Relaxed structures from a DFT study of the reaction O-SiH(NMe2)2* + H2O2 → O-Si(NMe2)2(OH)* + H2O (oxidant's insertion; following O-H* + SiH(NMe2)3 → O-SiH(NMe2)2* + HNMe2; the grafted Si is bonded to one O of the surface) on α-cristobalite SiO2(101) with 4.9 single silanols per nm²

They can include metastable forms and reference structures, such as a clean host or a free molecule. Learned potentials proposed many of the starting structures, and made any amorphous part.

A slab (C4H30N2O66Si33), relaxed in r2SCAN+rVV10 with the first 40 atoms held:
135
Lattice="12.8567 0 0 -2.0524 12.6918 0 0 0 25" pbc="T T F"
H 7.08 2.814 6
H 3.353 5.987 6
H -0.375 9.16 6
H 8.755 12.333 6
H 1.73 0.184 6.474
H 10.859 3.357 6.474
H 7.132 6.53 6.474
H 3.405 9.703 6.474
O 5.86 1.102 7.332
O 2.133 4.275 7.332
O 11.262 7.448 7.332
O 7.535 10.621 7.332
Si 6.589 2.542 7.355
Si 2.862 5.715 7.355
Si -0.866 8.888 7.355
Si 8.264 12.061 7.355
Si 2.254 0.295 7.843
O 9.267 0.518 7.774
Si 11.383 3.467 7.843
O 5.539 3.691 7.774
Si 7.656 6.64 7.843
O 1.812 6.864 7.774
Si 3.929 9.813 7.843
O 10.941 10.037 7.774
O 0 2.816 7.898
O 9.129 5.989 7.898
O 5.402 9.162 7.898
O 1.675 12.335 7.898
Si 5.232 0.017 8.345
O 2.383 1.84 8.29
Si 1.505 3.19 8.345
O 11.512 5.013 8.29
Si 10.634 6.363 8.345
O 7.785 8.186 8.29
Si 6.907 9.536 8.345
O 4.058 11.358 8.29
O 7.806 2.577 8.414
O 4.078 5.75 8.414
O 0.351 8.923 8.414
O 9.481 12.096 8.414
Si 9.107 1.718 8.841
Si 10.779 11.238 8.85
O 10.406 2.678 8.863
Si 5.374 4.89 8.851
O 6.679 5.844 8.863
Si 1.652 8.066 8.853
O 2.953 9.023 8.863
O -0.775 12.194 8.864
O 5.274 0.664 9.82
O 1.503 3.826 9.83
O 10.68 6.997 9.826
O 6.897 10.169 9.836
O 8.944 1.085 10.314
O 5.153 4.305 10.34
O 10.582 10.667 10.349
O 1.474 7.504 10.355
O 1.748 11.696 11.21
Si 4.591 0.416 11.253
O 0.069 2.224 11.333
Si 0.868 3.634 11.299
O 9.115 5.464 11.274
Si 10.006 6.81 11.275
O 5.521 8.526 11.342
Si 6.282 9.953 11.313
O 3.569 1.62 11.58
O -0.129 4.851 11.645
O 9.044 8.072 11.569
O 5.272 11.163 11.688
Si 9.422 1.402 11.826
Si 5.673 4.494 11.863
Si 1.968 7.72 11.885
Si 11.091 10.893 11.869
O 9.571 2.989 12.034
O 7.142 3.852 12.03
O 10.864 0.748 12.15
O 3.429 7.084 12.118
O -0.3 10.262 12.083
O 5.799 6.056 12.243
O -1.638 12.464 12.22
Si 8.672 4.303 12.305
O 2.101 9.291 12.253
Si 1.24 10.649 12.341
O 5.732 0.419 12.399
Si 12.409 1.123 12.397
O 2.061 3.632 12.391
O 11.147 6.78 12.418
Si 4.973 7.436 12.419
O 7.473 10.01 12.407
Si 3.358 2.735 12.74
Si 8.792 9.145 12.749
O 8.331 0.709 12.795
O 4.651 3.701 12.842
Si -0.354 5.972 12.804
O 0.9 6.99 12.846
Si 5.057 12.345 12.77
O 10.057 10.149 12.866
O 8.924 4.861 13.81
O 1.423 11.357 13.805
O 12.578 1.687 13.925
O 5.128 8.017 13.924
O 3.021 1.98 14.146
H 3.27 1.05 14.205
H 0.622 1.905 14.203
H 6.022 8.211 14.231
O 8.471 8.389 14.156
O -0.47 5.322 14.277
H 8.892 7.537 14.312
H 2.243 11.152 14.266
O 4.878 11.76 14.263
H 9.016 4.116 14.442
H 11.593 4.831 14.512
H 6.238 1.59 14.712
H 7.974 12.44 14.654
O 9.455 2.463 14.895
H 11.314 2.267 15.146
H 8.896 11.012 15.132
H 8.921 1.768 15.385
C 8.208 11.782 15.493
O 10.632 2.679 15.716
C 6.498 1.745 15.759
Si 5.476 11.862 15.787
H 6.787 2.794 15.876
N 7 11.17 16.024
N 7.614 0.878 16.157
H 8.736 12.374 16.254
H 5.602 1.576 16.371
H 7.851 9.315 16.52
H 4.516 11.139 16.653
C 7.26 10.111 16.984
H 6.324 9.682 17.341
C 8.032 1.167 17.536
H 8.4 2.194 17.605
H 8.842 0.497 17.826
H 7.818 10.486 17.853
H 7.205 1.05 18.248

A slab (C4H30N2O66Si33), relaxed in r2SCAN+rVV10 with the first 40 atoms held:
135
Lattice="12.8567 0 0 -2.0524 12.6918 0 0 0 25" pbc="T T F"
H 7.08 2.814 6
H 3.353 5.987 6
H -0.375 9.16 6
H 8.755 12.333 6
H 1.73 0.184 6.474
H 10.859 3.357 6.474
H 7.132 6.53 6.474
H 3.405 9.703 6.474
O 5.86 1.102 7.332
O 2.133 4.275 7.332
O 11.262 7.448 7.332
O 7.535 10.621 7.332
Si 6.589 2.542 7.355
Si 2.862 5.715 7.355
Si -0.866 8.888 7.355
Si 8.264 12.061 7.355
Si 2.254 0.295 7.843
O 9.267 0.518 7.774
Si 11.383 3.467 7.843
O 5.539 3.691 7.774
Si 7.656 6.64 7.843
O 1.812 6.864 7.774
Si 3.929 9.813 7.843
O 10.941 10.037 7.774
O 0 2.816 7.898
O 9.129 5.989 7.898
O 5.402 9.162 7.898
O 1.675 12.335 7.898
Si 5.232 0.017 8.345
O 2.383 1.84 8.29
Si 1.505 3.19 8.345
O 11.512 5.013 8.29
Si 10.634 6.363 8.345
O 7.785 8.186 8.29
Si 6.907 9.536 8.345
O 4.058 11.358 8.29
O 7.806 2.577 8.414
O 4.078 5.75 8.414
O 0.351 8.923 8.414
O 9.481 12.096 8.414
Si 9.104 1.72 8.841
O 10.408 2.674 8.866
Si 5.374 4.888 8.853
O 6.679 5.843 8.865
Si 1.654 8.071 8.857
O 2.958 9.022 8.861
Si 10.777 11.238 8.851
O -0.775 12.192 8.865
O 5.291 0.669 9.815
O 1.516 3.824 9.83
O 10.665 6.976 9.838
O 6.925 10.164 9.831
O 8.908 1.121 10.328
O 5.147 4.291 10.337
O 10.556 10.667 10.346
O 1.486 7.556 10.381
Si 4.612 0.394 11.244
O 1.786 11.669 11.182
O 0.071 2.2 11.297
Si 0.874 3.608 11.291
O 9.138 5.391 11.283
Si 9.998 6.76 11.288
O 5.54 8.515 11.331
Si 6.306 9.941 11.302
O 3.577 1.593 11.562
O -0.11 4.836 11.639
O 9.027 8.008 11.606
O 5.303 11.163 11.636
Si 9.41 1.375 11.838
Si 5.656 4.472 11.864
Si 1.969 7.776 11.915
Si 11.088 10.871 11.861
O 7.129 3.842 12.04
O -0.294 10.251 12.022
O 10.863 0.727 12.096
O 9.547 2.941 12.187
O 5.773 6.036 12.237
O 3.429 7.138 12.158
O -1.646 12.442 12.231
O 5.765 0.41 12.382
Si 12.403 1.104 12.369
O 2.053 3.593 12.4
Si 8.652 4.281 12.362
O 11.15 6.738 12.425
Si 4.992 7.438 12.418
O 2.077 9.328 12.359
O 7.491 9.993 12.4
Si 1.219 10.704 12.366
Si 3.352 2.687 12.734
O 8.351 0.662 12.839
O 4.632 3.675 12.843
Si -0.337 5.963 12.786
Si 8.796 9.114 12.766
Si 5.066 12.297 12.76
O 0.909 6.992 12.851
O 10.075 10.102 12.861
O 1.301 11.539 13.746
O 12.538 1.712 13.882
O 8.838 4.874 13.855
O 5.205 8.007 13.922
H 3.155 0.934 14.085
O 3.019 1.895 14.121
H 0.581 1.827 14.216
O -0.549 5.282 14.244
H 6.115 8.155 14.21
O 8.44 8.386 14.177
O 4.899 11.607 14.197
H 9.384 4.311 14.442
H 8.857 7.538 14.363
H 5.866 1.555 14.534
H 1.987 11.383 14.489
H 9.093 1.601 14.751
H 11.147 2.623 14.775
H 0.222 5.19 14.806
H 3.494 9.273 15.02
O 10.343 2.983 15.201
O 9.619 1.777 15.548
H 6.907 2.621 15.489
H 1.8 9.312 15.537
C 6.147 1.832 15.55
C 2.813 9.644 15.786
N 2.854 11.116 15.841
Si 4.486 11.775 15.764
H 5.258 2.261 16.031
N 6.661 0.689 16.285
H 5.38 10.946 16.601
H 3.094 9.198 16.748
H 0.947 11.333 16.692
H 4.074 0.031 16.918
C 1.979 11.634 16.896
C 7.086 1.027 17.633
H 7.858 1.801 17.599
H 2.253 11.252 17.888
H 7.506 0.152 18.131
H 6.248 1.398 18.238

A slab (C4H30N2O66Si33), relaxed in r2SCAN+rVV10 with the first 40 atoms held:
135
Lattice="12.8567 0 0 -2.0524 12.6918 0 0 0 25" pbc="T T F"
H 7.08 2.814 6
H 3.353 5.987 6
H -0.375 9.16 6
H 8.755 12.333 6
H 1.73 0.184 6.474
H 10.859 3.357 6.474
H 7.132 6.53 6.474
H 3.405 9.703 6.474
O 5.86 1.102 7.332
O 2.133 4.275 7.332
O 11.262 7.448 7.332
O 7.535 10.621 7.332
Si 6.589 2.542 7.355
Si 2.862 5.715 7.355
Si -0.866 8.888 7.355
Si 8.264 12.061 7.355
Si 2.254 0.295 7.843
O 9.267 0.518 7.774
Si 11.383 3.467 7.843
O 5.539 3.691 7.774
Si 7.656 6.64 7.843
O 1.812 6.864 7.774
Si 3.929 9.813 7.843
O 10.941 10.037 7.774
O 0 2.816 7.898
O 9.129 5.989 7.898
O 5.402 9.162 7.898
O 1.675 12.335 7.898
Si 5.232 0.017 8.345
O 2.383 1.84 8.29
Si 1.505 3.19 8.345
O 11.512 5.013 8.29
Si 10.634 6.363 8.345
O 7.785 8.186 8.29
Si 6.907 9.536 8.345
O 4.058 11.358 8.29
O 7.806 2.577 8.414
O 4.078 5.75 8.414
O 0.351 8.923 8.414
O 9.481 12.096 8.414
Si 9.104 1.72 8.841
O 10.407 2.674 8.865
Si 5.374 4.888 8.853
O 6.678 5.843 8.865
Si 1.654 8.071 8.857
O 2.958 9.021 8.861
Si 10.777 11.237 8.851
O -0.776 12.192 8.864
O 5.292 0.67 9.814
O 1.516 3.824 9.83
O 10.665 6.975 9.838
O 6.924 10.164 9.832
O 8.91 1.118 10.327
O 5.147 4.291 10.337
O 10.556 10.666 10.344
O 1.486 7.558 10.381
Si 4.611 0.396 11.243
O 1.785 11.671 11.178
O 0.066 2.205 11.298
Si 0.873 3.611 11.291
O 9.133 5.396 11.287
Si 9.997 6.763 11.288
O 5.539 8.517 11.332
Si 6.306 9.942 11.303
O 3.576 1.595 11.559
O -0.107 4.843 11.638
O 9.029 8.014 11.604
O 5.303 11.165 11.637
Si 9.409 1.376 11.838
Si 5.653 4.473 11.865
Si 1.968 7.779 11.915
Si 11.088 10.873 11.86
O 7.127 3.843 12.042
O -0.295 10.252 12.021
O 10.862 0.729 12.101
O 9.545 2.943 12.179
O 5.771 6.037 12.238
O 3.428 7.14 12.159
O -1.646 12.446 12.223
O 5.764 0.412 12.381
Si 12.403 1.106 12.368
O 2.05 3.593 12.401
Si 8.651 4.282 12.362
O 11.147 6.74 12.426
Si 4.99 7.44 12.419
O 2.077 9.332 12.358
O 7.49 9.994 12.401
Si 1.219 10.707 12.365
Si 3.351 2.686 12.734
O 8.35 0.665 12.839
O 4.629 3.675 12.843
Si -0.339 5.967 12.786
Si 8.796 9.118 12.765
Si 5.065 12.298 12.761
O 0.906 6.997 12.851
O 10.074 10.107 12.861
O 1.3 11.545 13.743
O 12.545 1.709 13.884
O 8.839 4.869 13.857
O 5.203 8.01 13.922
H 3.154 0.93 14.08
O 3.016 1.891 14.117
H 0.59 1.815 14.216
O -0.553 5.288 14.245
H 6.113 8.158 14.212
O 8.444 8.388 14.176
O 4.899 11.609 14.198
H 9.384 4.303 14.442
H 8.865 7.542 14.364
H 5.867 1.56 14.54
H 1.985 11.39 14.491
H 9.099 1.575 14.753
H 11.15 2.606 14.777
H 0.227 5.146 14.783
H 3.475 9.28 15.01
O 10.341 2.967 15.194
H 6.919 2.618 15.492
H 1.785 9.322 15.538
C 6.153 1.835 15.555
O 9.621 1.762 15.552
C 2.8 9.652 15.781
N 2.845 11.124 15.834
Si 4.48 11.775 15.764
H 5.269 2.27 16.038
N 6.662 0.688 16.288
H 5.365 10.941 16.605
H 3.087 9.205 16.741
H 0.939 11.343 16.689
H 4.068 0.041 16.91
C 1.971 11.643 16.891
C 7.09 1.02 17.636
H 7.865 1.791 17.602
H 2.247 11.263 17.883
H 7.507 0.143 18.132
H 6.254 1.393 18.244

A slab (C4H30N2O66Si33), relaxed in r2SCAN+rVV10 with the first 40 atoms held:
135
Lattice="12.8567 0 0 -2.0524 12.6918 0 0 0 25" pbc="T T F"
H 7.08 2.814 6
H 3.353 5.987 6
H -0.375 9.16 6
H 8.755 12.333 6
H 1.73 0.184 6.474
H 10.859 3.357 6.474
H 7.132 6.53 6.474
H 3.405 9.703 6.474
O 5.86 1.102 7.332
O 2.133 4.275 7.332
O 11.262 7.448 7.332
O 7.535 10.621 7.332
Si 6.589 2.542 7.355
Si 2.862 5.715 7.355
Si -0.866 8.888 7.355
Si 8.264 12.061 7.355
Si 2.254 0.294 7.843
O 9.266 0.518 7.774
Si 11.383 3.467 7.843
O 5.539 3.691 7.774
Si 7.656 6.64 7.843
O 1.812 6.864 7.774
Si 3.929 9.813 7.843
O 10.942 10.037 7.774
O 0 2.816 7.898
O 9.129 5.989 7.898
O 5.402 9.162 7.898
O 1.675 12.335 7.898
Si 5.232 0.017 8.345
O 2.383 1.84 8.29
Si 1.505 3.19 8.345
O 11.512 5.013 8.29
Si 10.634 6.363 8.345
O 7.785 8.186 8.29
Si 6.907 9.536 8.345
O 4.058 11.358 8.29
O 7.806 2.577 8.414
O 4.078 5.75 8.414
O 0.351 8.923 8.414
O 9.48 12.096 8.414
Si 9.105 1.719 8.842
O 10.407 2.675 8.864
Si 5.374 4.888 8.853
O 6.678 5.843 8.865
Si 1.654 8.071 8.856
O 2.958 9.022 8.861
Si 10.777 11.238 8.851
O -0.776 12.192 8.864
O 5.288 0.665 9.817
O 1.513 3.815 9.836
O 10.663 6.977 9.837
O 6.926 10.164 9.831
O 8.913 1.108 10.32
O 5.147 4.295 10.339
O 10.558 10.667 10.346
O 1.487 7.558 10.38
Si 4.598 0.394 11.242
O 1.758 11.676 11.176
O 0.06 2.217 11.33
Si 0.875 3.616 11.302
O 9.118 5.424 11.3
Si 9.995 6.78 11.29
O 5.544 8.506 11.323
Si 6.298 9.938 11.296
O 3.572 1.6 11.559
O -0.095 4.856 11.647
O 9.035 8.039 11.6
O 5.277 11.148 11.622
Si 9.404 1.38 11.836
Si 5.66 4.472 11.865
Si 1.97 7.782 11.913
Si 11.082 10.881 11.863
O 7.131 3.839 12.038
O -0.305 10.248 12.037
O 10.853 0.718 12.093
O 9.56 2.957 12.117
O 5.773 6.035 12.246
O 3.429 7.141 12.158
O -1.642 12.453 12.221
O 5.74 0.39 12.391
Si 12.387 1.103 12.378
O 2.055 3.595 12.413
Si 8.658 4.278 12.351
O 11.148 6.757 12.425
Si 4.991 7.438 12.417
O 2.081 9.338 12.35
O 7.474 10.002 12.403
Si 1.21 10.704 12.361
Si 3.358 2.688 12.738
Si 5.061 12.295 12.737
O 8.329 0.664 12.804
O 4.638 3.675 12.845
Si -0.34 5.982 12.791
Si 8.788 9.135 12.764
O 0.906 7.012 12.853
O 10.059 10.131 12.867
O 1.294 11.535 13.748
O 12.489 1.672 13.91
O 8.859 4.855 13.851
O 5.203 8.019 13.918
H 3.159 0.928 14.076
O 3.047 1.892 14.127
H 6.114 8.165 14.204
O 8.435 8.4 14.174
O 4.93 11.607 14.184
H 0.521 1.812 14.259
O -0.561 5.323 14.256
H 8.877 7.567 14.37
H 6.125 1.63 14.485
H 9.272 4.223 14.466
H 1.998 11.395 14.464
H 0.223 5.071 14.745
H 10.843 2.197 14.788
O 9.931 2.507 14.946
H 3.482 9.279 15.082
C 6.23 1.843 15.548
H 1.786 9.376 15.584
H 6.899 2.703 15.654
Si 4.528 11.768 15.744
H 8.811 1.263 15.84
C 2.805 9.685 15.836
H 5.243 2.133 15.93
N 2.887 11.157 15.855
O 9.569 1.792 16.153
N 6.779 0.695 16.268
H 5.421 10.93 16.573
H 0.975 11.439 16.673
H 4.117 0.128 16.85
H 3.067 9.253 16.809
C 2.009 11.731 16.877
C 6.925 0.96 17.696
H 7.596 1.81 17.849
H 2.263 11.389 17.888
H 7.354 0.094 18.202
H 5.963 1.197 18.169

A slab (C4H28N2O64Si33), relaxed in r2SCAN+rVV10 with the first 40 atoms held:
131
Lattice="12.8567 0 0 -2.0524 12.6918 0 0 0 25" pbc="T T F"
H 7.08 2.814 6
H 3.353 5.987 6
H -0.375 9.16 6
H 8.755 12.333 6
H 1.73 0.184 6.474
H 10.859 3.357 6.474
H 7.132 6.53 6.474
H 3.405 9.703 6.474
O 5.86 1.102 7.332
O 2.133 4.275 7.332
O 11.262 7.448 7.332
O 7.535 10.621 7.332
Si 6.589 2.542 7.355
Si 2.862 5.715 7.355
Si -0.866 8.888 7.355
Si 8.264 12.061 7.355
Si 2.254 0.294 7.843
O 9.266 0.518 7.774
Si 11.383 3.467 7.843
O 5.539 3.691 7.774
Si 7.656 6.64 7.843
O 1.812 6.864 7.774
Si 3.929 9.813 7.843
O 10.942 10.037 7.774
O 0 2.816 7.898
O 9.129 5.989 7.898
O 5.402 9.162 7.898
O 1.675 12.335 7.898
Si 5.232 0.017 8.345
O 2.383 1.84 8.29
Si 1.505 3.19 8.345
O 11.512 5.013 8.29
Si 10.634 6.363 8.345
O 7.785 8.186 8.29
Si 6.907 9.536 8.345
O 4.058 11.358 8.29
O 7.806 2.577 8.414
O 4.078 5.75 8.414
O 0.351 8.923 8.414
O 9.48 12.096 8.414
Si 9.106 1.721 8.851
O 10.408 2.677 8.864
Si 5.373 4.888 8.85
O 6.677 5.844 8.868
Si 1.652 8.07 8.855
O 2.96 9.017 8.863
Si 10.777 11.237 8.851
O -0.774 12.189 8.865
O 5.304 0.666 9.815
O 1.522 3.829 9.827
O 10.675 6.981 9.834
O 6.909 10.144 9.841
O 5.138 4.29 10.334
O 10.549 10.661 10.342
O 8.921 1.16 10.353
O 1.47 7.548 10.373
Si 4.631 0.363 11.242
O 1.838 11.62 11.164
O 0.107 2.159 11.268
Si 0.891 3.575 11.289
O 9.177 5.365 11.273
Si 10.026 6.746 11.287
Si 6.321 9.921 11.323
O 5.567 8.487 11.389
O 3.573 1.539 11.562
O 9.04 7.979 11.62
O -0.107 4.785 11.662
O 5.293 11.112 11.678
Si -1.749 10.855 11.85
Si 9.425 1.373 11.877
Si 5.659 4.425 11.857
Si 1.96 7.739 11.905
O 7.143 3.816 12.001
O -0.271 10.229 11.966
O 10.886 0.73 12.093
O 3.426 7.084 12.106
O -1.635 12.418 12.237
O 9.544 2.934 12.279
O 5.762 5.982 12.286
Si 1.237 10.668 12.341
O 5.779 0.393 12.383
Si 12.429 1.096 12.376
O 2.081 3.558 12.386
Si 8.653 4.278 12.357
O 11.175 6.711 12.42
Si 4.979 7.386 12.408
O 2.089 9.287 12.368
O 7.525 9.98 12.396
Si 3.362 2.637 12.733
O 8.371 0.609 12.833
O 4.657 3.611 12.838
Si -0.32 5.919 12.806
Si 8.83 9.099 12.77
Si 5.074 12.277 12.777
O 0.917 6.957 12.852
O 10.122 10.061 12.859
O 1.29 11.512 13.718
O -0.278 1.727 13.864
O 8.802 4.871 13.862
O 5.249 7.983 13.911
H 8.741 5.822 14.004
H 3.138 0.885 14.07
O 3.049 1.851 14.125
H 0.618 1.879 14.187
O 8.565 8.346 14.192
O 4.878 11.61 14.227
O -0.413 5.282 14.289
H 11.794 4.589 14.433
H 5.966 1.568 14.52
H 7.656 8.425 14.5
H 1.956 11.357 14.474
H 4.982 7.415 14.638
H 3.422 9.278 14.94
C 6.204 1.837 15.548
H 7.035 2.553 15.525
H 1.759 9.266 15.541
C 2.776 9.61 15.753
N 2.803 11.078 15.837
Si 4.426 11.761 15.779
H 5.324 2.344 15.962
N 6.56 0.665 16.331
H 5.302 10.926 16.634
H 3.108 9.145 16.691
H 0.886 11.261 16.674
C 1.912 11.567 16.893
H 1.947 12.656 16.933
C 6.867 0.97 17.715
H 7.681 1.702 17.776
H 2.181 11.17 17.881
H 7.184 0.071 18.246
H 5.999 1.389 18.241

A slab (C4H28N2O65Si33), relaxed in r2SCAN+rVV10 with the first 40 atoms held:
132
Lattice="12.8567 0 0 -2.0524 12.6918 0 0 0 25" pbc="T T F"
H 7.08 2.814 6
H 3.353 5.987 6
H -0.375 9.16 6
H 8.755 12.333 6
H 1.73 0.184 6.474
H 10.859 3.357 6.474
H 7.132 6.53 6.474
H 3.405 9.703 6.474
O 5.86 1.102 7.332
O 2.133 4.275 7.332
O 11.262 7.448 7.332
O 7.535 10.621 7.332
Si 6.589 2.542 7.355
Si 2.862 5.715 7.355
Si -0.866 8.888 7.355
Si 8.264 12.061 7.355
Si 2.254 0.295 7.843
O 9.267 0.518 7.774
Si 11.383 3.467 7.843
O 5.539 3.691 7.774
Si 7.656 6.64 7.843
O 1.812 6.864 7.774
Si 3.929 9.813 7.843
O 10.941 10.037 7.774
O 0 2.816 7.898
O 9.129 5.989 7.898
O 5.402 9.162 7.898
O 1.675 12.335 7.898
Si 5.232 0.017 8.345
O 2.383 1.84 8.29
Si 1.505 3.19 8.345
O 11.512 5.013 8.29
Si 10.634 6.363 8.345
O 7.785 8.186 8.29
Si 6.907 9.536 8.345
O 4.058 11.358 8.29
O 7.806 2.577 8.414
O 4.078 5.75 8.414
O 0.351 8.923 8.414
O 9.481 12.096 8.414
Si 9.108 1.722 8.849
Si 10.781 11.239 8.848
O 10.408 2.678 8.862
Si 5.377 4.892 8.859
O 6.68 5.847 8.863
Si 1.644 8.064 8.85
O 2.954 9.012 8.867
O -0.773 12.193 8.864
O 5.282 0.644 9.832
O 1.541 3.836 9.82
O 10.659 7.013 9.82
O 6.908 10.126 9.847
O 1.372 7.498 10.335
O 10.584 10.669 10.346
O 8.944 1.152 10.351
O 5.195 4.322 10.36
O 0.109 2.142 11.216
O 9.214 5.344 11.228
O 1.836 11.613 11.223
Si 4.635 0.358 11.279
Si 0.886 3.563 11.261
Si 10.012 6.751 11.268
Si 6.302 9.92 11.328
O 5.536 8.506 11.437
O 3.587 1.539 11.623
O -0.146 4.75 11.617
O 8.999 7.954 11.64
O 5.302 11.145 11.649
Si 1.936 7.638 11.846
Si 9.432 1.377 11.878
Si 5.669 4.508 11.902
O 3.399 6.975 11.898
Si -1.735 10.872 11.86
O -0.268 10.239 12.043
O 10.899 0.751 12.137
O 7.155 3.91 12.12
O 9.554 2.942 12.257
O 5.759 6.057 12.334
O 2.088 9.19 12.28
Si 1.275 10.581 12.344
O -1.621 12.432 12.256
O 5.773 0.372 12.431
Si 12.451 1.115 12.364
O 2.053 3.563 12.38
Si 8.695 4.306 12.366
O 11.181 6.757 12.384
Si 4.865 7.407 12.436
O 7.521 9.996 12.397
Si 3.363 2.685 12.746
O 8.373 0.621 12.83
O 4.644 3.664 12.832
Si -0.368 5.882 12.754
O 0.918 6.856 12.836
Si 8.827 9.113 12.751
O 10.103 10.091 12.841
Si 5.087 12.27 12.795
O -0.175 1.802 13.827
O 8.902 5.002 13.828
O 1.422 11.286 13.81
O 4.699 7.932 13.937
H 0.736 1.778 14.152
O 2.991 1.977 14.169
H 9.81 4.996 14.163
O -0.738 5.171 14.173
O 8.577 8.455 14.227
H 2.274 11.184 14.249
O 4.901 11.58 14.235
H 3.347 1.094 14.317
H -0.373 4.295 14.335
H 8.569 7.492 14.294
H 5.314 8.52 14.423
H 9.016 12.217 14.907
H 7.168 9.335 14.991
H 9.484 1.461 15.205
O 6.289 9.593 15.317
Si 5.791 11.141 15.561
H 3.243 10.135 15.705
H 8.63 10.697 15.734
C 8.512 11.78 15.779
N 7.114 12.159 15.827
C 8.973 0.896 15.995
H 7.912 1.15 15.956
C 3.382 10.536 16.711
H 9.037 12.131 16.676
N 4.667 11.201 16.83
H 2.549 11.213 16.94
H 9.368 1.236 16.961
H 3.314 9.68 17.394
C 5.036 11.48 18.203
H 6.008 11.97 18.238
H 4.301 12.144 18.673
H 5.091 10.564 18.807

A slab (C4H28N2O65Si33), relaxed in r2SCAN+rVV10 with the first 40 atoms held:
132
Lattice="12.8567 0 0 -2.0524 12.6918 0 0 0 25" pbc="T T F"
H 7.08 2.814 6
H 3.353 5.987 6
H -0.375 9.16 6
H 8.755 12.333 6
H 1.73 0.184 6.474
H 10.859 3.357 6.474
H 7.132 6.53 6.474
H 3.405 9.703 6.474
O 5.86 1.102 7.332
O 2.133 4.275 7.332
O 11.262 7.448 7.332
O 7.535 10.621 7.332
Si 6.589 2.542 7.355
Si 2.862 5.715 7.355
Si -0.866 8.888 7.355
Si 8.264 12.061 7.355
Si 2.254 0.295 7.843
O 9.267 0.518 7.774
Si 11.383 3.467 7.843
O 5.539 3.691 7.774
Si 7.656 6.64 7.843
O 1.812 6.864 7.774
Si 3.929 9.813 7.843
O 10.941 10.037 7.774
O 0 2.816 7.898
O 9.129 5.989 7.898
O 5.402 9.162 7.898
O 1.675 12.335 7.898
Si 5.232 0.017 8.345
O 2.383 1.84 8.29
Si 1.505 3.19 8.345
O 11.512 5.013 8.29
Si 10.634 6.363 8.345
O 7.785 8.186 8.29
Si 6.907 9.536 8.345
O 4.058 11.358 8.29
O 7.806 2.577 8.414
O 4.078 5.75 8.414
O 0.351 8.923 8.414
O 9.481 12.096 8.414
Si 9.108 1.722 8.85
Si 10.781 11.239 8.847
O 10.408 2.678 8.862
Si 5.377 4.892 8.859
O 6.68 5.847 8.863
Si 1.644 8.064 8.85
O 2.954 9.012 8.867
O -0.773 12.193 8.864
O 5.283 0.643 9.833
O 1.541 3.835 9.82
O 10.659 7.014 9.82
O 6.909 10.125 9.848
O 1.372 7.499 10.336
O 10.582 10.67 10.346
O 8.944 1.153 10.352
O 5.194 4.322 10.36
O 0.108 2.142 11.216
O 9.213 5.344 11.225
O 1.836 11.613 11.224
Si 4.636 0.357 11.279
Si 0.886 3.562 11.261
Si 10.011 6.751 11.267
Si 6.302 9.92 11.328
O 5.535 8.506 11.438
O 3.587 1.538 11.621
O -0.146 4.749 11.616
O 8.998 7.954 11.639
O 5.303 11.146 11.647
Si 1.935 7.638 11.847
Si 9.432 1.378 11.879
Si 5.668 4.508 11.902
O 3.398 6.976 11.9
Si -1.737 10.872 11.859
O -0.27 10.238 12.04
O 10.898 0.752 12.138
O 7.155 3.911 12.12
O 9.553 2.943 12.258
O 5.757 6.057 12.334
O 2.086 9.191 12.284
Si 1.272 10.581 12.344
O -1.622 12.431 12.256
O 5.774 0.372 12.431
Si 12.451 1.116 12.364
O 2.053 3.56 12.381
Si 8.694 4.307 12.365
O 11.18 6.756 12.383
Si 4.864 7.407 12.436
O 7.52 9.995 12.398
Si 3.363 2.683 12.746
O 8.374 0.621 12.832
O 4.643 3.664 12.832
Si -0.369 5.881 12.754
O 0.916 6.856 12.836
Si 8.826 9.111 12.752
O 10.102 10.09 12.84
Si 5.087 12.269 12.795
O -0.176 1.804 13.826
O 8.901 5.008 13.824
O 1.415 11.289 13.809
O 4.698 7.932 13.938
H 0.736 1.777 14.153
O 2.994 1.972 14.168
H 9.808 4.999 14.162
O -0.738 5.169 14.172
O 8.576 8.453 14.227
O 4.903 11.576 14.233
H 3.344 1.086 14.31
H -0.377 4.291 14.331
H 8.573 7.491 14.295
H 2.256 11.167 14.264
H 5.314 8.518 14.424
H 8.978 12.223 14.85
H 7.165 9.338 15.004
H 9.45 1.464 15.211
O 6.286 9.594 15.328
Si 5.786 11.142 15.566
H 3.244 10.123 15.707
H 8.63 10.706 15.702
C 8.506 11.788 15.742
N 7.108 12.159 15.838
C 8.967 0.895 16.015
H 7.904 1.145 16.011
H 9.061 12.148 16.618
C 3.36 10.57 16.698
N 4.656 11.209 16.828
H 2.534 11.273 16.869
H 9.392 1.232 16.969
H 3.252 9.749 17.418
C 5.009 11.512 18.2
H 6 11.963 18.242
H 4.293 12.218 18.639
H 5.014 10.611 18.827
